Relaxed point defects in Y2MoO6 (C2/c)

Each is one defect in a periodic cell, named by the atoms that it adds and removes. Nearby atoms may have rearranged, and its site needn't be the most stable one. Unless it was free, the lattice is the bulk crystal's, which may come from another functional.

One Mo vacancy (Mo7O48Y16, charge -6), loosely relaxed in r2SCAN:
71
Lattice="6.4942 5.5163 5.0859 -6.4942 5.5163 -5.0859 -3.3938 0 10.1535" pbc="T T T"
Y -4.169 4.305 -3.125
O -5.895 5.278 -2.189
O -3.243 6.023 -1.882
O -3.349 3.201 -1.318
Y -5.162 6.866 -0.757
O -1.139 8.013 -0.482
O -1.22 2.574 -0.373
O -1.393 5.1 0.2
Mo -2.668 3.861 0.277
O -6.759 5.765 0.333
O -4.177 4.793 0.614
Y -0.222 1.238 1.203
O -4.091 7.729 1.199
Y -0.359 6.894 1.397
O -2.53 3.04 1.874
Y -6.152 4.182 1.858
O -1.872 8.38 2.207
O -2.328 5.783 2.648
Mo -3.538 7.07 2.822
O -7.696 5.276 2.907
O 0.33 5.527 3.039
O -0.019 2.464 3.072
O -5.056 6.187 3.101
O 0.553 8.043 3.505
O 3.106 2.967 3.7
O -4.928 3.402 3.69
Y -1.207 4.049 3.848
Y -1.225 9.856 3.811
O 2.586 5.918 4.35
O -3.358 7.907 4.39
Y -7.045 6.91 4.467
O 5.285 5.309 4.607
Mo 0.939 6.663 4.557
O -2.805 2.584 4.687
O -3.096 5.166 5.217
Mo -4.382 3.936 5.379
O -8.444 5.512 5.449
O -0.501 5.815 5.366
Y 3.746 4.121 5.596
O -0.115 3.144 5.695
O -5.731 5.086 5.656
O -1.1 8.659 5.729
O 1.431 7.536 6.125
Y -2.08 1.153 6.286
O -5.868 7.832 6.28
Y -2.27 7.042 6.543
O 1.623 4.866 6.866
O -3.994 3.223 7.028
O 4.362 5.704 7.147
Mo 0.044 4.066 7.249
O -3.764 8.607 7.228
O -1.323 5.155 7.658
O -1.416 2.61 7.824
O -4.061 6.105 7.855
Mo -5.394 7.404 8.003
Y 2.726 6.813 8.1
O -1.21 7.792 8.516
O 0.719 3.395 8.801
Y -2.929 3.973 9.005
Y -2.847 9.628 9.005
O 0.758 6.203 9.181
O 3.416 5.32 9.665
Mo -0.668 6.877 10.13
O -2.183 5.817 10.176
O -2.077 2.676 10.426
Y 1.73 4.388 10.731
O -2.126 8.23 10.95
O 0.334 8.102 11.139
O -0.035 5.628 11.518
O 2.629 5.804 12.225
Y 1.014 6.771 13.223

One Mo vacancy (Mo7O48Y16, charge -4), loosely relaxed in r2SCAN:
71
Lattice="6.4942 5.5163 5.0859 -6.4942 5.5163 -5.0859 -3.3938 0 10.1535" pbc="T T T"
Y -4.369 4.184 -3.127
O -5.954 5.309 -2.163
O -3.347 6.303 -1.857
O -3.273 3.344 -1.326
Y -5.301 6.799 -0.632
O -1.489 7.919 -0.513
O -1.221 2.584 -0.349
O -1.363 5.135 0.189
Mo -2.653 3.914 0.303
O -6.844 5.711 0.366
O -4.183 4.835 0.637
O -4.087 7.797 1.12
Y -0.18 1.301 1.244
Y -0.425 6.965 1.385
O -2.493 3.092 1.909
Y -6.147 4.146 1.859
O -1.892 8.444 2.167
O -2.349 5.859 2.604
Mo -3.562 7.129 2.77
O -7.686 5.307 2.889
O 0.272 5.657 3.026
O 0.088 2.532 3.11
O 3.712 3.711 3.136
O -5.039 6.192 3.088
O 0.673 8.128 3.339
O -5.006 3.28 3.758
Y -1.15 4.093 3.808
Y -1.271 9.865 3.795
O 2.496 6.005 4.406
Y -7.061 6.924 4.445
O -3.32 7.942 4.359
Mo 0.884 6.813 4.566
O -2.766 2.618 4.662
O 5.308 5.385 4.735
O -3.103 5.184 5.192
Mo -4.301 3.883 5.364
O -0.456 5.802 5.369
O -8.422 5.556 5.473
Y 3.704 4.266 5.625
O -0.898 8.492 5.551
O -0.101 3.159 5.716
O -5.789 4.758 5.791
O -5.713 7.637 6.159
O 1.492 7.598 6.152
Y -2.141 1.172 6.304
Y -2.211 6.994 6.401
O -4.065 3.028 6.953
O 1.607 4.947 6.965
O 4.335 5.751 7.17
O -3.581 8.513 7.208
Mo 0.047 4.081 7.263
O -1.276 5.224 7.719
O -1.462 2.657 7.82
O -3.996 6.022 7.794
Mo -5.279 7.296 7.915
Y 2.726 6.82 8.122
O -1.086 7.912 8.365
O 0.749 3.346 8.764
Y -2.922 9.814 8.899
Y -2.947 3.92 9
O 0.667 6.076 9.534
O 3.399 5.338 9.698
Mo -0.836 6.985 9.907
O -2.091 5.775 10.236
O -2.052 2.717 10.434
O -2.339 8.355 10.632
Y 1.816 4.216 10.767
O -0.114 7.624 11.454
O 0.106 4.73 12.229
O 2.644 5.736 12.302
Y 0.994 6.716 13.301

One Mo vacancy (Mo7O48Y16, charge -2), loosely relaxed in r2SCAN:
71
Lattice="6.4942 5.5163 5.0859 -6.4942 5.5163 -5.0859 -3.3938 0 10.1535" pbc="T T T"
Y -4.378 4.254 -3.115
O -5.983 5.302 -2.113
O -3.334 6.251 -1.912
O -3.161 3.367 -1.261
O -1.638 8.114 -0.7
Y -5.318 6.796 -0.596
O -0.912 2.668 -0.31
O -1.369 5.225 0.214
Mo -2.651 4.008 0.357
O -6.872 5.746 0.414
O -4.17 4.884 0.675
O -4.111 7.812 1.152
Y -0.342 1.251 1.392
Y -0.401 7.005 1.416
O -2.44 3.059 1.87
Y -6.189 4.155 1.903
O -1.886 8.452 2.156
O -2.345 5.86 2.611
Mo -3.562 7.125 2.783
O -7.751 5.3 2.919
O 0.303 5.636 2.981
O 0.095 2.549 3.145
O -5.03 6.16 3.11
O 0.701 8.125 3.365
O -4.99 3.262 3.744
Y -1.155 4.116 3.834
Y -1.294 9.837 3.866
O 2.583 5.964 4.289
Y -6.953 6.822 4.41
O -3.282 7.962 4.35
Mo 0.966 6.759 4.511
O -2.774 2.612 4.679
O 5.238 5.424 4.76
O -3.11 5.192 5.204
O -0.426 5.814 5.327
Mo -4.293 3.88 5.356
O -8.485 5.751 5.517
O -0.97 8.569 5.647
Y 3.664 4.289 5.694
O -5.833 4.706 5.733
O -0.178 3.123 5.791
O -5.466 7.364 6.029
O 1.497 7.577 6.078
Y -2.205 1.173 6.365
Y -2.17 6.994 6.416
O 1.613 4.966 6.933
O -4.061 3.05 6.963
O 4.306 5.741 7.229
O -3.583 8.483 7.232
Mo 0.088 4.071 7.278
O -1.232 5.213 7.715
Mo -5.253 7.207 7.835
O -3.931 5.958 7.89
O -1.557 2.619 8.006
Y 2.677 6.817 8.181
O -1.067 7.946 8.413
O 0.802 3.278 8.722
Y -2.993 9.82 8.936
Y -2.892 4.085 8.984
O 0.661 6.078 9.552
O 3.371 5.333 9.731
Mo -0.8 7.034 9.951
O -2.099 5.861 10.245
Y 1.854 4.123 10.742
O -2.369 8.448 10.656
O -1.455 3.107 10.762
O -0.499 4.016 11.438
O -0.147 7.62 11.54
O 2.47 5.686 12.274
O 0.066 3.558 12.725
Y 1.124 6.909 13.421

One Mo vacancy (Mo7O48Y16), loosely relaxed in r2SCAN:
71
Lattice="6.4942 5.5163 5.0859 -6.4942 5.5163 -5.0859 -3.3938 0 10.1535" pbc="T T T"
Y -4.34 4.254 -3.172
O -5.983 5.161 -2.13
O -3.331 6.277 -1.871
O -3.245 3.321 -1.236
Y -5.321 6.671 -0.566
O -1.458 8.008 -0.649
O -0.935 2.666 -0.328
O -1.383 5.223 0.049
Mo -2.617 3.981 0.343
O -6.9 5.616 0.421
O -4.117 4.879 0.705
O -4.082 7.747 1.147
Y -0.357 6.991 1.232
Y -0.424 1.172 1.384
O 1.439 4.105 1.69
O -2.355 3.062 1.879
Y -6.133 4.13 1.915
O -1.857 8.4 2.086
O 0.521 4.952 2.296
O -2.13 5.842 2.572
Mo -3.423 7.063 2.735
O -7.718 5.285 2.921
O -4.903 6.102 3.089
O 0.025 2.348 3.206
O 3.407 3.695 3.165
O 0.725 7.822 3.196
O -5.065 3.209 3.84
Y -1.192 3.943 3.782
Y -1.328 9.788 3.818
O -3.211 7.939 4.306
O 2.451 6.069 4.425
Y -6.852 6.718 4.381
O -2.799 2.597 4.695
O 5.203 5.411 4.75
Mo 0.948 6.989 4.769
O -0.332 5.764 4.962
O -3.064 5.169 5.115
Mo -4.305 3.922 5.357
O -8.468 5.844 5.525
O -0.662 8.335 5.454
Y 3.602 4.242 5.632
O -5.796 4.872 5.695
O -0.245 2.98 5.877
O -5.815 7.706 6.176
Y -2.2 7.009 6.316
O 1.622 7.723 6.304
Y -2.163 1.176 6.376
O 1.511 4.922 6.894
O -4.085 3.13 6.978
O -3.589 8.514 7.138
O 4.242 5.66 7.231
Mo 0.052 3.985 7.324
O -1.284 5.176 7.499
O -4.004 5.987 7.673
Mo -5.286 7.247 7.869
O -1.589 2.622 8.195
Y 2.676 6.779 8.229
O -1.031 7.947 8.234
O 0.775 3.256 8.804
Y -3.053 4.148 8.809
Y -3.02 9.85 8.891
O 0.651 6.033 9.463
O 3.399 5.307 9.775
Mo -0.755 7.105 9.817
O -2.065 5.927 10.01
O -2.285 8.481 10.551
Y 1.796 4.229 10.731
O -0.075 7.664 11.419
O -0.457 4.506 12.261
O 2.462 5.735 12.282
Y 1.033 6.882 13.412

One Mo vacancy (Mo7O48Y16, charge +2), loosely relaxed in r2SCAN:
71
Lattice="6.4942 5.5163 5.0859 -6.4942 5.5163 -5.0859 -3.3938 0 10.1535" pbc="T T T"
Y -4.33 4.24 -3.199
O -5.924 5.284 -2.157
O -3.235 6.161 -1.95
O -3.274 3.299 -1.206
O -1.699 8.111 -0.797
Y -5.065 6.532 -0.501
O -0.974 2.652 -0.39
O -1.368 5.239 0.016
Mo -2.542 3.946 0.341
O -6.764 5.675 0.419
O -4.025 4.879 0.77
O 1.237 3.365 1.123
Y -0.396 7.08 1.186
O -4.078 7.771 1.231
Y -0.392 1.157 1.258
O -2.186 3.093 1.912
Y -6.047 4.153 1.943
O 1.489 4.312 2.006
O -1.83 8.476 2.066
O 0.35 5.047 2.244
O -2.088 5.919 2.61
Mo -3.41 7.1 2.805
O -7.643 5.317 2.907
O 0.294 2.518 3.208
O -4.837 6.092 3.179
O 0.729 7.899 3.161
O 1.251 3.311 3.777
Y -1.201 9.812 3.813
O -4.996 3.22 3.879
Y -1.256 4.105 3.888
O 2.452 6 4.235
Y -6.818 6.749 4.416
O -3.121 7.986 4.363
O -2.701 2.634 4.678
O 5.187 5.398 4.701
Mo 1.046 7.036 4.711
O -0.264 5.853 4.992
O -2.977 5.184 5.14
Mo -4.265 3.961 5.379
O -8.464 5.803 5.467
O -0.55 8.398 5.479
Y 3.577 4.318 5.728
O -5.728 4.944 5.73
O -0.251 3.047 5.892
O 1.787 7.728 6.222
Y -2.044 7.014 6.339
O -5.89 7.911 6.341
Y -2.065 1.203 6.365
O 1.571 4.955 6.929
O -4.038 3.108 6.955
O 4.323 5.729 7.22
O -3.522 8.444 7.156
Mo 0.118 3.989 7.353
O -1.192 5.191 7.577
O -3.88 5.932 7.654
Mo -5.181 7.153 7.825
O -1.529 2.626 8.212
Y 2.752 6.818 8.245
O -0.935 7.928 8.259
O 0.872 3.207 8.804
Y -2.958 9.886 8.843
Y -2.979 4.133 8.852
O 0.726 6.003 9.536
O 3.549 5.361 9.754
Mo -0.7 7.059 9.827
O -2.008 5.89 10.082
O -2.322 8.475 10.498
Y 2.018 4.182 10.647
O -0.077 7.698 11.415
O 2.504 5.699 12.241
Y 1.081 6.921 13.342

One Mo vacancy (Mo7O48Y16, charge -5, atomic moments summing to 0.8 μB), loosely relaxed in r2SCAN:
71
Lattice="6.4942 5.5163 5.0859 -6.4942 5.5163 -5.0859 -3.3938 0 10.1535" pbc="T T T"
Y -4.198 4.299 -3.128
O -5.912 5.265 -2.168
O -3.228 5.978 -1.854
O -3.227 3.169 -1.298
Y -5.165 6.845 -0.733
O -1.006 2.571 -0.459
O -1.169 7.987 -0.488
O -1.356 5.092 0.197
Mo -2.661 3.891 0.277
O -6.763 5.761 0.361
O -4.15 4.802 0.631
O -4.103 7.72 1.222
Y -0.321 1.187 1.289
Y -0.333 6.911 1.402
O -2.454 2.965 1.791
Y -6.173 4.175 1.876
O -1.867 8.358 2.221
O -2.333 5.752 2.626
Mo -3.529 7.054 2.832
O -7.684 5.297 2.939
O 0.351 5.531 3.025
O -0.016 2.447 3.108
O -5.056 6.187 3.126
O 0.625 8.052 3.479
O 3.075 2.927 3.708
O -4.918 3.392 3.661
Y -1.248 9.842 3.837
Y -1.182 4.065 3.862
O 2.602 5.894 4.361
Y -7.048 6.892 4.446
O -3.354 7.913 4.391
Mo 0.963 6.662 4.545
O 5.262 5.283 4.638
O -2.784 2.601 4.65
O -3.099 5.189 5.184
Mo -4.382 3.961 5.337
O -0.497 5.838 5.336
O -8.472 5.585 5.476
Y 3.726 4.09 5.612
O -5.756 5.075 5.631
O -0.149 3.129 5.745
O -1.114 8.67 5.737
O 1.442 7.547 6.108
Y -2.08 1.19 6.29
O -5.959 7.829 6.294
Y -2.274 7.049 6.523
O 1.614 4.859 6.865
O -3.984 3.217 6.953
O 4.336 5.663 7.17
O -3.812 8.569 7.236
Mo 0.05 4.068 7.275
O -1.312 5.184 7.631
O -4.058 6.073 7.842
O -1.476 2.635 7.896
Mo -5.419 7.393 8.016
Y 2.721 6.817 8.108
O -1.192 7.819 8.498
O 0.702 3.382 8.825
Y -2.997 4.137 8.865
Y -2.863 9.655 8.992
O 0.755 6.199 9.151
O 3.408 5.343 9.684
Mo -0.649 6.903 10.101
O -2.153 5.84 10.169
O -2.218 2.788 10.503
Y 1.741 4.378 10.738
O -2.151 8.281 10.902
O 0.31 8.103 11.139
O 0.008 5.628 11.51
O 2.68 5.752 12.269
Y 1.046 6.715 13.227

One Mo vacancy (Mo7O48Y16, charge -3, atomic moments summing to 0.9 μB), loosely relaxed in r2SCAN:
71
Lattice="6.4942 5.5163 5.0859 -6.4942 5.5163 -5.0859 -3.3938 0 10.1535" pbc="T T T"
Y -4.375 4.179 -3.134
O -5.928 5.34 -2.152
O -3.32 6.347 -1.832
O -3.247 3.378 -1.321
Y -5.311 6.832 -0.614
O -1.461 7.999 -0.621
O -1.183 2.619 -0.329
O -1.363 5.183 0.183
Mo -2.65 3.962 0.314
O -6.858 5.739 0.379
O -4.176 4.877 0.633
O -4.079 7.808 1.136
Y -0.166 1.311 1.261
Y -0.417 6.973 1.394
O -2.488 3.13 1.912
Y -6.152 4.172 1.877
O -1.877 8.463 2.157
O -2.337 5.877 2.605
Mo -3.566 7.128 2.78
O -7.741 5.301 2.882
O 0.326 5.663 2.994
O 0.112 2.561 3.094
O 3.379 3.682 3.118
O -5.031 6.168 3.095
O 0.668 8.158 3.347
O -5.019 3.267 3.787
Y -1.141 4.112 3.79
Y -1.238 9.883 3.79
O 2.533 6.054 4.4
Y -7.042 6.886 4.435
O -3.303 7.941 4.369
Mo 0.913 6.834 4.554
O -2.758 2.622 4.663
O 5.265 5.384 4.698
O -3.094 5.182 5.19
O -0.439 5.841 5.33
Mo -4.287 3.879 5.379
O -8.442 5.541 5.461
O -0.923 8.544 5.577
O -0.081 3.183 5.693
Y 3.678 4.314 5.698
O -5.777 4.759 5.81
O 1.488 7.631 6.145
O -5.666 7.576 6.157
Y -2.191 1.153 6.313
Y -2.165 6.997 6.387
O -4.043 3.008 6.968
O 1.619 4.953 6.968
O 4.355 5.791 7.179
O -3.625 8.474 7.212
Mo 0.065 4.059 7.255
O -1.243 5.213 7.696
O -1.44 2.641 7.81
O -3.954 5.91 7.794
Mo -5.191 7.187 7.89
Y 2.721 6.845 8.121
O -1.091 7.9 8.367
O 0.781 3.3 8.744
Y -2.951 9.784 8.921
Y -2.895 3.92 9.012
O 0.674 6.047 9.549
O 3.407 5.333 9.679
Mo -0.813 6.984 9.914
O -2.053 5.766 10.251
O -1.987 2.718 10.447
O -2.337 8.348 10.634
Y 1.866 4.162 10.673
O -0.11 7.615 11.471
O 2.525 5.686 12.245
O 0.076 4.631 12.327
Y 1.022 6.822 13.344

One Mo vacancy (Mo7O48Y16, charge -1, atomic moments summing to 0.8 μB), loosely relaxed in r2SCAN:
71
Lattice="6.4942 5.5163 5.0859 -6.4942 5.5163 -5.0859 -3.3938 0 10.1535" pbc="T T T"
Y -4.329 4.28 -3.183
O -5.979 5.138 -2.125
O -3.347 6.307 -1.893
O -3.357 3.25 -1.259
O -1.466 7.967 -0.556
Y -5.285 6.621 -0.545
O -1.081 2.639 -0.394
O -1.48 5.199 0.001
Mo -2.641 3.897 0.299
O -6.885 5.588 0.431
O -4.135 4.822 0.707
O 0.669 3.751 1.141
O -4.065 7.748 1.141
Y -0.397 6.989 1.193
Y -0.415 1.254 1.387
O -2.344 3.047 1.889
Y -6.109 4.111 1.914
O 0.267 4.699 2.005
O -1.855 8.414 2.11
O -2.126 5.857 2.584
Mo -3.408 7.084 2.745
O -7.641 5.304 2.951
O 3.7 3.762 3.131
O -4.889 6.13 3.097
O 0.706 7.688 3.15
O 0.005 2.31 3.316
O -5.041 3.23 3.827
Y -1.24 3.911 3.81
Y -1.347 9.809 3.826
O -3.195 7.952 4.321
O 2.412 5.977 4.439
Y -6.83 6.76 4.402
O -2.807 2.607 4.716
O 5.241 5.428 4.781
Mo 0.939 6.949 4.764
O -0.325 5.708 4.943
O -3.063 5.184 5.127
Mo -4.319 3.947 5.363
O -0.639 8.304 5.437
O -8.461 5.895 5.543
Y 3.651 4.232 5.609
O -5.803 4.91 5.682
O -0.257 2.979 5.942
O -5.782 7.734 6.171
Y -2.228 7.025 6.339
O 1.642 7.698 6.288
Y -2.094 1.216 6.393
O 1.503 4.936 6.917
O -4.093 3.174 6.972
O 4.259 5.673 7.231
O -3.545 8.555 7.174
Mo 0.045 4.014 7.366
O -1.3 5.203 7.525
O -4.007 6.061 7.707
Mo -5.311 7.334 7.892
O -1.595 2.656 8.243
Y 2.688 6.778 8.23
O -1.018 7.958 8.229
O 0.791 3.287 8.83
Y -3.085 4.162 8.859
Y -2.972 9.915 8.901
O 0.654 6.06 9.454
O 3.411 5.35 9.788
Mo -0.757 7.121 9.814
O -2.061 5.946 10.047
O -2.279 8.497 10.551
Y 1.786 4.285 10.811
O -0.035 7.728 11.374
O 0.046 4.762 12.24
O 2.632 5.808 12.345
Y 0.959 6.752 13.327

One Mo vacancy (Mo7O48Y16, charge +1, atomic moments summing to 0.9 μB), loosely relaxed in r2SCAN:
71
Lattice="6.4942 5.5163 5.0859 -6.4942 5.5163 -5.0859 -3.3938 0 10.1535" pbc="T T T"
Y -4.325 4.236 -3.199
O -5.915 5.252 -2.154
O -3.239 6.152 -1.946
O -3.313 3.289 -1.199
O -1.694 8.109 -0.791
Y -5.095 6.586 -0.513
O -1.015 2.648 -0.397
O -1.392 5.241 0.001
Mo -2.561 3.947 0.342
O -6.779 5.672 0.426
O -4.037 4.886 0.772
Y -0.379 7.051 1.203
Y -0.356 1.206 1.278
O -4.072 7.765 1.257
O -2.21 3.101 1.911
Y -6.051 4.167 1.943
O 1.514 4.322 1.852
O -1.824 8.468 2.072
O 0.333 5.019 2.177
O -2.08 5.91 2.618
Mo -3.398 7.089 2.817
O -7.645 5.322 2.92
O 0.211 2.426 3.236
O -4.84 6.099 3.197
O 0.725 7.878 3.159
O 1.229 3.246 3.842
Y -1.201 9.819 3.809
O -4.987 3.229 3.873
Y -1.134 4.075 3.868
O 2.46 6.003 4.249
Y -6.831 6.769 4.431
O -3.123 7.991 4.373
O -2.694 2.644 4.68
O 5.186 5.398 4.705
Mo 1.052 7.036 4.714
O -0.246 5.851 5.008
O -2.949 5.188 5.142
Mo -4.233 3.965 5.373
O -8.463 5.802 5.476
O -0.548 8.4 5.475
Y 3.58 4.313 5.73
O -5.711 4.943 5.724
O -0.269 3.033 5.94
O 1.78 7.731 6.233
Y -2.042 7.017 6.339
O -5.873 7.9 6.349
Y -2.066 1.215 6.375
O 1.577 4.945 6.941
O -4.031 3.116 6.954
O 4.336 5.742 7.217
O -3.509 8.453 7.162
Mo 0.114 3.994 7.372
O -1.195 5.197 7.582
O -3.875 5.934 7.665
Mo -5.186 7.141 7.839
O -1.541 2.615 8.212
Y 2.767 6.835 8.242
O -0.925 7.951 8.25
O 0.851 3.222 8.838
Y -2.965 4.115 8.894
Y -2.96 9.894 8.857
O 0.719 6.017 9.536
O 3.541 5.366 9.753
Mo -0.702 7.082 9.819
O -2.031 5.94 10.033
O -2.321 8.485 10.503
Y 2.014 4.187 10.657
O -2.144 3.369 11.068
O -0.084 7.692 11.425
O 2.499 5.703 12.245
Y 1.069 6.915 13.349
